Relaxed structures from a DFT study of these cases:
- MoCl5 adsorbed on a full inhibitor layer of pivalic acid (bound by tBuCOOH + NH2* → C5H9O2* + NH3; 3.4 per nm²) on amorphous Si3N4 with 4.3 NH2 and 4.3 NH per nm²
- the reaction [C5H9O2]* + MoCl5 → Cl* + [C5H9O2]MoCl4 at a full inhibitor layer of pivalic acid (bound by tBuCOOH + NH2* → C5H9O2* + NH3; 3.4 per nm²) on amorphous Si3N4 with 4.3 NH2 and 4.3 NH per nm²
- the reaction N-H* + MoCl5 → N-MoCl4* + HCl at a full inhibitor layer of pivalic acid (bound by tBuCOOH + NH2* → C5H9O2* + NH3; 3.4 per nm²) on amorphous Si3N4 with 4.3 NH2 and 4.3 NH per nm²
- MoCl5 adsorbed on a full inhibitor layer of pivalic acid (bound by tBuCOOH + NH2* → C5H9O2* + NH3; 3.4 per nm²), less one molecule per cell, on amorphous Si3N4 with 4.3 NH2 and 4.3 NH per nm²
- the reaction N-H* + MoCl5 → N-MoCl4* + HCl at a full inhibitor layer of pivalic acid (bound by tBuCOOH + NH2* → C5H9O2* + NH3; 3.4 per nm²), less one molecule per cell, on amorphous Si3N4 with 4.3 NH2 and 4.3 NH per nm²
- the reaction [C5H9O2]* + MoCl5 → Cl* + [C5H9O2]MoCl4 at a full inhibitor layer of pivalic acid (bound by tBuCOOH + NH2* → C5H9O2* + NH3; 3.4 per nm²), less one molecule per cell, on amorphous Si3N4 with 4.3 NH2 and 4.3 NH per nm²

They can include metastable forms and reference structures, such as a clean host or a free molecule. Learned potentials proposed many of the starting structures, and made any amorphous part.

A slab (C15H49N43O6Si31), relaxed in r2SCAN+rVV10 with the first 39 atoms held:
144
Lattice="10.7284 0 0 0.5929 10.8538 0 0 0 27.5" pbc="T T F"
H 2.188 4.547 6
H 5.754 2.33 6.18
H 10.494 4.261 6.169
H 3.997 7.335 6.398
H 6.981 8.052 6.417
H 3.483 2.948 6.589
H 6.258 10.457 6.727
H 5.228 4.859 6.786
Si 1.007 4.577 6.898
H 1.956 8.568 7.009
H 10.335 1.802 7.178
N 3.734 6.919 7.282
Si 5.192 1.868 7.478
N 3.711 2.662 7.536
N 8.811 6.255 7.483
H 2.967 10.382 7.474
N 5.474 0.144 7.553
H 8.732 0.884 7.605
H 11.187 8.916 7.608
N 0.959 6.191 7.706
Si 7.428 7.49 7.714
N 8.138 0.096 7.828
Si 4.791 5.75 7.882
Si 2.231 7.385 7.867
N 10.335 8.554 8.019
N 1.193 3.546 8.275
Si 10.277 6.88 8.401
N 3.258 10.443 8.433
Si 10.619 2.415 8.501
N 6.178 6.616 8.522
Si 6.697 0.455 8.707
N 6.376 2.136 8.839
Si 2.889 3.427 8.774
Si 9.291 9.658 8.783
Si 8.696 4.95 8.914
N 7.897 8.588 8.904
N 9.094 3.269 8.985
N 3.942 4.813 9.137
N 2.371 7.853 9.543
Si 2.268 0.799 9.614
N 0.546 1.141 9.553
Si 3.486 9.261 9.631
Si 7.496 3.027 9.847
N 9.796 5.964 9.787
N 7.275 4.74 9.895
N 3.077 2.27 10.008
N 4.981 8.632 10.01
Si 6.639 8.918 10.035
Si 6.422 6.196 10.213
N 7.099 10.532 10.338
N 9.642 10.541 10.306
Si 3.928 5.089 10.831
N 3.43 10.562 10.804
Si 10.527 0.276 10.885
Si 1.968 7.069 11.101
N 7.04 7.584 11.086
N 5.01 6.286 11.237
N 2.306 5.342 11.306
Si 10.033 5.75 11.45
N 7.789 2.463 11.47
Si 8.421 10.351 11.5
Si 3.668 2.451 11.633
N 4.65 3.795 11.618
Si 4.702 7.938 11.62
N 0.966 9.687 11.582
N 11.111 7.059 11.731
N 10.518 4.105 11.789
N 3.037 7.999 12.13
N 4.744 1.262 12.236
N 10.505 1.362 12.259
Si 9.429 2.765 12.282
Si 1.429 4.233 12.335
N 8.963 8.866 12.335
Si 4.386 10.705 12.254
Si 10.641 8.578 12.393
H 5.028 4.067 12.522
N 8.751 6.043 12.542
Si 7.944 7.511 12.502
Si 6.453 1.778 12.58
N 2.222 2.714 12.593
N 5.28 9.273 12.585
Si 2.142 9.366 12.81
N 7.386 0.381 12.89
Si 1.291 1.38 13.201
H 8.512 5.319 13.216
N 2.94 10.824 13.299
H 5.624 9.143 13.525
H 7.922 10.691 13.739
N 0.866 8.795 13.842
N 6.204 2.778 13.928
N 9.042 3.223 13.894
O 1.172 4.875 13.887
O 7.105 7.702 13.957
H 6.753 3.59 14.167
H 5.307 2.762 14.391
H 9.865 3.506 14.411
H 8.515 2.569 14.458
O 3.206 5.592 14.518
H 1.008 8.05 14.506
O 6.921 5.595 14.718
O 0.76 1.622 14.77
C 2.03 5.429 14.752
C 6.815 6.783 14.902
H 4.448 7.986 15.339
H 10.402 6.997 15.394
H 10.038 5.285 15.531
H 5.61 9.328 15.496
O 2.741 1.72 15.835
C 1.559 1.495 15.86
C 10.607 6.099 15.979
C 5.236 8.414 15.962
H 1.004 9.96 15.985
C 1.37 5.774 16.091
H 2.134 7.819 16.148
H 7.966 8.898 16.149
H 9.54 1.039 16.202
C 6.368 7.409 16.215
H 0.922 3.707 16.55
H 5.093 5.72 16.68
C 2.123 6.918 16.761
C 7.566 8.146 16.832
H 4.795 8.703 16.918
H 2.514 9.954 16.917
C 1.473 10.284 16.916
H 2.555 4.189 17.024
C 1.517 4.521 16.961
H 10.219 6.268 16.986
H 3.155 6.64 16.959
C 0.804 0.958 17.074
C 10.063 1.383 17.096
C 5.902 6.288 17.141
H 8.365 7.449 17.084
H 9.949 2.467 17.165
H 6.716 5.593 17.348
H 1.64 7.164 17.709
H 7.247 8.648 17.748
H 0.958 9.809 17.755
H 9.577 0.941 17.97
H 1.15 4.739 17.967
H 5.551 6.71 18.085
H 2.573 1.09 18.317
C 1.518 1.361 18.362
H 1.451 2.433 18.544
H 1.058 0.843 19.206

A slab (C15Cl4H48MoN43O6Si31, net moment 1 μB), relaxed in r2SCAN+rVV10 with the first 39 atoms held:
148
Lattice="10.7284 0 0 0.5929 10.8538 0 0 0 27.5" pbc="T T F"
H 2.188 4.547 6
H 5.754 2.33 6.18
H 10.494 4.261 6.169
H 3.997 7.335 6.398
H 6.981 8.052 6.417
H 3.483 2.948 6.589
H 6.258 10.457 6.727
H 5.228 4.859 6.786
Si 1.007 4.577 6.898
H 1.956 8.568 7.009
H 10.335 1.802 7.178
N 3.734 6.919 7.282
Si 5.192 1.868 7.478
N 3.711 2.662 7.536
N 8.811 6.255 7.483
H 2.967 10.382 7.474
N 5.474 0.144 7.553
H 8.732 0.884 7.605
H 11.187 8.916 7.608
N 0.959 6.191 7.706
Si 7.428 7.49 7.714
N 8.138 0.096 7.828
Si 4.791 5.75 7.882
Si 2.231 7.385 7.867
N 10.335 8.554 8.019
N 1.193 3.546 8.275
Si 10.277 6.88 8.401
N 3.258 10.443 8.433
Si 10.619 2.415 8.501
N 6.178 6.616 8.522
Si 6.697 0.455 8.707
N 6.376 2.136 8.839
Si 2.889 3.427 8.774
Si 9.291 9.658 8.783
Si 8.696 4.95 8.914
N 7.897 8.588 8.904
N 9.094 3.269 8.985
N 3.942 4.813 9.137
N 2.371 7.853 9.543
N 0.554 1.136 9.538
Si 2.278 0.804 9.612
Si 3.487 9.262 9.637
Si 7.494 3.029 9.835
N 9.791 5.973 9.785
N 7.273 4.74 9.893
N 3.082 2.281 10.015
N 4.987 8.634 10.004
Si 6.641 8.923 10.036
Si 6.422 6.199 10.213
N 7.106 10.535 10.342
N 9.646 10.531 10.299
Si 3.925 5.091 10.836
N 3.45 10.575 10.799
Si 10.536 0.262 10.865
Si 1.974 7.078 11.115
N 7.033 7.59 11.093
N 5.01 6.288 11.235
N 2.312 5.347 11.34
Si 10.036 5.754 11.442
N 7.776 2.454 11.451
Si 8.434 10.343 11.5
Si 4.716 7.946 11.62
N 0.974 9.68 11.573
Si 3.651 2.459 11.65
N 4.639 3.809 11.678
N 10.517 4.106 11.749
N 0.388 7.055 11.753
N 3.052 8.029 12.105
N 4.754 1.279 12.226
N 10.496 1.358 12.218
Si 9.439 2.762 12.243
N 8.967 8.86 12.339
Si 4.395 10.713 12.259
Si 1.41 4.235 12.355
Si 10.65 8.583 12.41
N 8.742 6.033 12.523
Si 7.942 7.507 12.51
Si 6.462 1.755 12.553
N 2.201 2.709 12.601
H 4.87 4.128 12.617
N 5.296 9.284 12.584
Si 2.15 9.374 12.811
N 7.402 0.377 12.894
Si 1.26 1.368 13.194
H 8.509 5.314 13.202
N 2.948 10.837 13.288
H 5.679 9.168 13.511
H 7.917 10.685 13.74
N 9.077 3.222 13.85
H 6.78 3.7 13.835
N 0.873 8.834 13.847
O 1.093 4.752 13.939
N 6.339 2.783 13.974
O 7.1 7.668 13.96
H 9.871 3.645 14.316
H 8.686 2.522 14.466
O 2.513 6.399 14.462
H 1.046 8.124 14.542
O 0.639 1.486 14.737
O 7.053 5.593 14.815
C 1.596 5.675 14.771
C 6.941 6.785 14.977
H 9.605 5.55 15.23
Cl 4.282 4.357 15.379
H 10.124 7.23 15.443
H 5.071 8.792 15.385
Cl 5.267 0.467 15.482
C 1.462 1.358 15.808
O 2.567 1.834 15.805
Mo 5.693 2.654 15.816
H 4.441 7.199 15.808
H 7.681 9.263 15.764
H 10.838 10.198 15.787
C 10.162 6.227 15.876
C 0.869 5.743 16.111
C 5.13 7.987 16.118
H 0.247 3.655 16.172
H 2.63 9.675 16.226
C 6.563 7.454 16.29
H 9.516 0.769 16.539
H 1.672 7.708 16.599
C 7.533 8.599 16.614
Cl 7.716 2.99 16.734
C 10.839 10.824 16.68
C 0.818 4.366 16.77
H 9.651 6.26 16.841
H 1.817 3.959 16.93
H 8.506 8.214 16.918
C 0.907 0.536 16.964
C 1.604 6.711 17.032
H 4.79 8.392 17.073
C 2.524 10.257 17.145
H 2.618 6.363 17.236
H 5.814 5.669 17.292
C 6.576 6.435 17.427
H 7.129 9.191 17.437
H 3.5 10.67 17.403
H 7.543 5.938 17.509
H 10.516 10.223 17.535
H 0.325 4.464 17.74
H 2.191 9.592 17.945
Cl 4.779 2.539 17.994
H 1.068 6.785 17.98
C 0.889 1.387 18.239
H 10.835 2.145 18.2
H 1.853 1.873 18.397
H 6.373 6.952 18.366
H 0.683 0.738 19.093

A slab (C15H49N43O6Si31), relaxed in r2SCAN+rVV10 with the first 39 atoms held:
144
Lattice="10.7284 0 0 0.5929 10.8538 0 0 0 27.5" pbc="T T F"
H 2.188 4.547 6
H 5.754 2.33 6.18
H 10.494 4.261 6.169
H 3.997 7.335 6.398
H 6.981 8.052 6.417
H 3.483 2.948 6.589
H 6.258 10.457 6.727
H 5.228 4.859 6.786
Si 1.007 4.577 6.898
H 1.956 8.568 7.009
H 10.335 1.802 7.178
N 3.734 6.919 7.282
Si 5.192 1.868 7.478
N 3.711 2.662 7.536
N 8.811 6.255 7.483
H 2.967 10.382 7.474
N 5.474 0.144 7.553
H 8.732 0.884 7.605
H 11.187 8.916 7.608
N 0.959 6.191 7.706
Si 7.428 7.49 7.714
N 8.138 0.096 7.828
Si 4.791 5.75 7.882
Si 2.231 7.385 7.867
N 10.335 8.554 8.019
N 1.193 3.546 8.275
Si 10.277 6.88 8.401
N 3.258 10.443 8.433
Si 10.619 2.415 8.501
N 6.178 6.616 8.522
Si 6.697 0.455 8.707
N 6.376 2.136 8.839
Si 2.889 3.427 8.774
Si 9.291 9.658 8.783
Si 8.696 4.95 8.914
N 7.897 8.588 8.904
N 9.094 3.269 8.985
N 3.942 4.813 9.137
N 2.371 7.853 9.543
Si 2.26 0.793 9.614
N 0.538 1.135 9.552
Si 3.485 9.261 9.633
Si 7.496 3.03 9.847
N 9.811 5.948 9.787
N 7.274 4.742 9.889
N 3.076 2.257 9.992
N 4.976 8.629 10.024
Si 6.634 8.919 10.036
Si 6.418 6.196 10.213
N 7.093 10.531 10.339
N 9.633 10.528 10.316
Si 3.935 5.089 10.825
N 3.417 10.559 10.81
Si 10.515 0.278 10.886
Si 1.964 7.074 11.1
N 7.043 7.585 11.084
N 5.012 6.287 11.244
N 2.307 5.349 11.282
N 7.8 2.477 11.471
Si 10.046 5.755 11.453
Si 8.407 10.359 11.512
Si 3.676 2.444 11.608
N 4.676 3.774 11.562
Si 4.695 7.939 11.642
N 0.952 9.696 11.603
N 11.104 7.072 11.735
N 10.548 4.141 11.889
N 3.024 7.995 12.147
N 4.74 1.26 12.237
N 10.494 1.376 12.25
Si 9.431 2.777 12.299
Si 4.378 10.702 12.263
Si 1.482 4.252 12.359
Si 10.624 8.587 12.404
N 8.942 8.87 12.373
H 5.001 4.052 12.483
N 8.729 6.027 12.509
Si 7.931 7.505 12.503
Si 6.445 1.787 12.572
N 2.229 2.704 12.561
N 5.264 9.271 12.607
Si 2.126 9.366 12.83
N 7.386 0.402 12.899
Si 1.286 1.389 13.177
H 8.557 5.317 13.213
N 2.926 10.83 13.31
H 5.676 9.238 13.536
H 7.797 10.683 13.716
N 6.192 2.816 13.9
N 9.015 3.229 13.917
O 1.507 4.943 13.935
N 0.839 8.795 13.86
O 3.75 5.007 14.003
O 7.11 7.455 13.969
H 6.814 3.57 14.14
H 5.285 2.876 14.337
H 9.833 3.525 14.438
H 8.54 2.521 14.466
C 2.681 5.202 14.54
H 0.952 8.036 14.516
O 0.714 1.667 14.726
C 7.174 8.217 15.071
O 6.783 9.365 15.078
H 8.905 5.996 15.31
H 2.713 7.893 15.283
H 4.271 7.099 15.477
C 1.495 1.692 15.825
O 2.657 2.017 15.794
H 7.274 5.508 15.785
H 0.533 6.458 15.818
H 9.714 8.433 15.801
C 2.607 5.792 15.947
C 3.265 7.181 15.893
C 8.142 6.1 16.083
H 1.022 10.122 16.121
H 9.495 1.149 16.198
C 7.767 7.561 16.311
H 4.487 4.856 16.496
C 1.179 5.874 16.474
H 0.737 4.877 16.562
C 9.019 8.394 16.644
H 3.077 3.901 16.945
C 3.464 4.915 16.873
H 3.332 7.588 16.905
H 8.741 9.417 16.896
C 10.012 1.604 17.044
H 9.89 2.689 16.982
H 8.541 5.68 17.009
C 1.473 10.526 17.03
C 0.761 1.207 17.069
H 2.521 10.219 17.064
H 5.882 7.053 17.279
H 1.174 6.339 17.463
C 6.757 7.68 17.458
H 9.537 7.945 17.495
H 6.429 8.713 17.578
H 3.484 5.364 17.869
H 0.957 10.104 17.897
H 9.531 1.265 17.965
H 2.509 1.509 18.318
C 1.448 1.757 18.316
H 1.355 2.845 18.37
H 7.227 7.349 18.387
H 0.983 1.332 19.208

A slab (C15Cl5H49MoN43O6Si31, net moment 1 μB), relaxed in r2SCAN+rVV10 with the first 39 atoms held:
150
Lattice="10.7284 0 0 0.5929 10.8538 0 0 0 27.5" pbc="T T F"
H 2.188 4.547 6
H 5.754 2.33 6.18
H 10.494 4.261 6.169
H 3.997 7.335 6.398
H 6.981 8.052 6.417
H 3.483 2.948 6.589
H 6.258 10.457 6.727
H 5.228 4.859 6.786
Si 1.007 4.577 6.898
H 1.956 8.568 7.009
H 10.335 1.802 7.178
N 3.734 6.919 7.282
Si 5.192 1.868 7.478
N 3.711 2.662 7.536
N 8.811 6.255 7.483
H 2.967 10.382 7.474
N 5.474 0.144 7.553
H 8.732 0.884 7.605
H 11.187 8.916 7.608
N 0.959 6.191 7.706
Si 7.428 7.49 7.714
N 8.138 0.096 7.828
Si 4.791 5.75 7.882
Si 2.231 7.385 7.867
N 10.335 8.554 8.019
N 1.193 3.546 8.275
Si 10.277 6.88 8.401
N 3.258 10.443 8.433
Si 10.619 2.415 8.501
N 6.178 6.616 8.522
Si 6.697 0.455 8.707
N 6.376 2.136 8.839
Si 2.889 3.427 8.774
Si 9.291 9.658 8.783
Si 8.696 4.95 8.914
N 7.897 8.588 8.904
N 9.094 3.269 8.985
N 3.942 4.813 9.137
N 2.371 7.853 9.543
N 0.533 1.13 9.549
Si 2.258 0.795 9.613
Si 3.485 9.26 9.631
Si 7.499 3.026 9.847
N 9.807 5.955 9.788
N 7.272 4.738 9.885
N 3.069 2.262 9.998
N 4.982 8.635 10.028
Si 6.64 8.917 10.036
Si 6.417 6.189 10.211
N 7.093 10.529 10.344
N 9.627 10.513 10.327
Si 3.926 5.101 10.827
N 3.427 10.56 10.802
Si 10.514 0.271 10.888
Si 1.956 7.077 11.107
N 7.07 7.572 11.067
N 5.011 6.298 11.234
N 2.298 5.355 11.285
N 7.807 2.466 11.467
Si 10.051 5.749 11.452
Si 8.402 10.351 11.526
Si 3.674 2.454 11.613
N 4.662 3.792 11.574
Si 4.684 7.944 11.642
N 0.952 9.685 11.59
N 11.098 7.072 11.754
N 10.548 4.131 11.858
N 3.026 8 12.141
N 4.753 1.273 12.223
N 10.504 1.37 12.249
Si 9.442 2.773 12.294
Si 4.395 10.715 12.25
Si 1.472 4.25 12.363
Si 10.632 8.587 12.443
N 8.929 8.858 12.412
H 5.006 4.065 12.49
N 8.722 5.996 12.507
Si 7.942 7.474 12.487
Si 6.454 1.796 12.571
N 2.232 2.705 12.578
N 5.285 9.279 12.598
Si 2.144 9.383 12.809
N 7.387 0.404 12.91
Si 1.296 1.382 13.191
H 8.604 5.315 13.251
N 2.95 10.837 13.289
H 5.492 9.195 13.588
H 7.788 10.682 13.722
N 6.201 2.854 13.87
N 9.042 3.235 13.907
N 0.887 8.835 13.853
O 1.426 4.877 13.95
H 6.844 3.581 14.14
O 3.657 5.043 14.054
Cl 6.666 7.197 14.236
H 5.307 2.91 14.334
H 9.843 3.586 14.421
H 8.581 2.541 14.483
C 2.586 5.051 14.622
H 1.026 8.131 14.558
O 0.707 1.61 14.739
O 6.124 10.225 15.382
Cl 9.735 7.261 15.564
H 3.42 7.226 15.827
C 1.416 1.439 15.877
O 2.613 1.586 15.923
H 9.342 1.017 16.058
C 2.46 5.282 16.123
H 1.655 7.309 16.084
H 0.752 9.944 16.054
H 0.285 5.219 16.194
H 5.4 1.781 16.45
H 4.588 4.94 16.42
Cl 7.551 4.929 16.44
C 2.573 6.797 16.366
C 6.69 10.053 16.428
H 3.582 3.495 16.647
H 1.075 3.685 16.565
O 7.579 9.022 16.561
C 1.142 4.764 16.685
H 7.133 1.698 16.798
H 9.784 2.571 16.795
C 3.637 4.572 16.804
Mo 7.782 7.173 16.769
C 9.837 1.486 16.911
C 0.548 0.993 17.049
C 1.155 10.307 17
H 2.169 9.921 17.121
C 6.137 1.526 17.209
H 3.804 0.169 17.355
H 2.725 6.974 17.432
C 5.947 0.072 17.664
H 9.288 1.226 17.817
H 1.083 4.992 17.752
Cl 5.692 7.217 17.806
H 11.266 9.917 17.815
H 3.602 4.771 17.878
H 6.001 2.187 18.067
C 5.092 10.754 18.149
C 1.145 1.475 18.371
H 8.547 10.542 18.437
H 2.19 1.188 18.456
H 1.08 2.559 18.469
H 4.897 9.736 18.485
Cl 8.885 7.068 18.732
C 7.511 10.545 18.777
H 4.348 0.578 18.992
H 0.592 1.026 19.198
H 7.284 9.558 19.18
H 6.826 0.416 19.587

A slab (C10ClH40N43O4Si31), relaxed in r2SCAN+rVV10 with the first 39 atoms held:
129
Lattice="10.7284 0 0 0.5929 10.8538 0 0 0 27.5" pbc="T T F"
H 2.188 4.547 6
H 5.754 2.33 6.18
H 10.494 4.261 6.169
H 3.997 7.335 6.398
H 6.981 8.052 6.417
H 3.483 2.948 6.589
H 6.258 10.457 6.727
H 5.228 4.859 6.786
Si 1.007 4.577 6.898
H 1.956 8.568 7.009
H 10.335 1.802 7.178
N 3.734 6.919 7.282
Si 5.192 1.868 7.478
N 3.711 2.662 7.536
N 8.811 6.255 7.483
H 2.967 10.382 7.474
N 5.474 0.144 7.553
H 8.732 0.884 7.605
H 11.187 8.916 7.608
N 0.959 6.191 7.706
Si 7.428 7.49 7.714
N 8.138 0.096 7.828
Si 4.791 5.75 7.882
Si 2.231 7.385 7.867
N 10.335 8.554 8.019
N 1.193 3.546 8.275
Si 10.277 6.88 8.401
N 3.258 10.443 8.433
Si 10.619 2.415 8.501
N 6.178 6.616 8.522
Si 6.697 0.455 8.707
N 6.376 2.136 8.839
Si 2.889 3.427 8.774
Si 9.291 9.658 8.783
Si 8.696 4.95 8.914
N 7.897 8.588 8.904
N 9.094 3.269 8.985
N 3.942 4.813 9.137
N 2.371 7.853 9.543
Si 2.26 0.796 9.612
N 0.539 1.138 9.554
Si 3.482 9.263 9.634
Si 7.496 3.029 9.848
N 9.809 5.95 9.787
N 7.273 4.74 9.888
N 3.078 2.259 9.992
N 4.977 8.64 10.036
Si 6.638 8.914 10.038
Si 6.417 6.193 10.214
N 7.093 10.529 10.34
N 9.633 10.532 10.313
Si 3.931 5.089 10.825
N 3.414 10.562 10.808
Si 10.517 0.276 10.887
Si 1.96 7.071 11.102
N 7.05 7.578 11.081
N 5.007 6.29 11.238
N 2.304 5.346 11.28
N 7.796 2.473 11.473
Si 10.046 5.752 11.452
Si 8.409 10.353 11.507
Si 3.676 2.446 11.609
N 4.672 3.779 11.574
Si 4.682 7.937 11.64
N 0.954 9.688 11.592
N 11.103 7.069 11.737
N 10.545 4.133 11.875
N 4.742 1.258 12.231
N 3.018 7.992 12.153
N 10.495 1.37 12.255
Si 9.431 2.775 12.302
Si 4.374 10.705 12.258
Si 1.477 4.245 12.355
Si 10.62 8.586 12.403
N 8.939 8.865 12.352
H 4.985 4.064 12.498
N 8.73 6.019 12.511
Si 7.932 7.497 12.506
Si 6.446 1.785 12.576
N 2.228 2.699 12.559
N 5.265 9.269 12.618
Si 2.118 9.366 12.833
N 7.389 0.397 12.897
Si 1.288 1.386 13.184
H 8.595 5.333 13.248
N 2.93 10.824 13.31
H 5.434 9.119 13.605
H 7.881 10.691 13.732
N 6.191 2.796 13.917
N 9.022 3.232 13.918
O 1.475 4.932 13.923
N 0.823 8.821 13.855
O 3.714 5.015 14.039
H 6.802 3.561 14.157
H 5.276 2.863 14.338
H 9.835 3.546 14.435
Cl 6.952 7.429 14.356
H 8.549 2.533 14.479
C 2.634 5.205 14.553
H 0.895 8.122 14.579
O 0.73 1.666 14.735
H 2.707 7.877 15.27
H 4.23 7.065 15.625
H 0.436 6.464 15.738
C 1.528 1.659 15.827
O 2.701 1.935 15.775
C 3.192 7.17 15.942
C 2.509 5.792 15.957
H 0.983 10.128 16.132
H 9.516 1.202 16.238
C 1.06 5.887 16.425
H 0.612 4.893 16.507
H 4.357 4.85 16.592
H 2.927 3.885 16.946
C 3.315 4.9 16.912
H 3.171 7.591 16.949
H 9.968 2.73 17.016
C 1.459 10.515 17.035
C 0.794 1.199 17.079
C 10.058 1.642 17.075
H 2.497 10.177 17.056
H 1.019 6.36 17.409
H 3.279 5.331 17.916
H 0.942 10.107 17.908
H 9.581 1.318 18.003
H 2.568 1.456 18.304
C 1.511 1.721 18.322
H 1.434 2.808 18.396
H 1.054 1.288 19.214

A molecule (C5Cl4H9MoO2, net moment 1 μB), relaxed in r2SCAN+rVV10:
21
C5Cl4H9MoO2
C -0.041 1.499 -0.398
C -0.774 0.48 0.489
C -2.269 0.786 0.534
C -0.172 0.483 1.901
C -0.595 -0.899 -0.105
O 0.774 -1.261 -0.152
O -1.413 -1.668 -0.479
H -0.396 1.46 -1.429
H 1.037 1.336 -0.393
H -0.233 2.499 -0.007
H -2.702 0.777 -0.465
H -2.802 0.053 1.14
H -2.419 1.774 0.971
H -0.672 -0.241 2.546
H 0.894 0.257 1.883
H -0.306 1.475 2.335
Mo 2.082 -1.672 -1.36
Cl 2.475 -3.745 -2.117
Cl 0.555 -1.333 -3.069
Cl 3.576 -2.001 0.379
Cl 3.4 -0.057 -2.204

A molecule (C5Cl4H9MoO2, net moment 1 μB), relaxed in r2SCAN+rVV10:
21
C5Cl4H9MoO2
C -0.731 1.846 -0.243
C -0.697 0.503 0.515
C -2.062 -0.181 0.443
C -0.262 0.727 1.965
C 0.327 -0.328 -0.192
O 1.576 -0.236 0.051
O 0.036 -1.142 -1.129
H -1.017 1.703 -1.285
H 0.241 2.339 -0.211
H -1.467 2.496 0.234
H -2.373 -0.339 -0.589
H -2.045 -1.149 0.946
H -2.803 0.45 0.936
H -0.207 -0.217 2.51
H 0.713 1.209 2.016
H -0.993 1.367 2.461
Mo 2.065 -1.603 -1.47
Cl 1.485 -2.995 -3.124
Cl 2.113 0.203 -2.922
Cl 1.852 -3.283 0.108
Cl 4.246 -1.371 -1.021
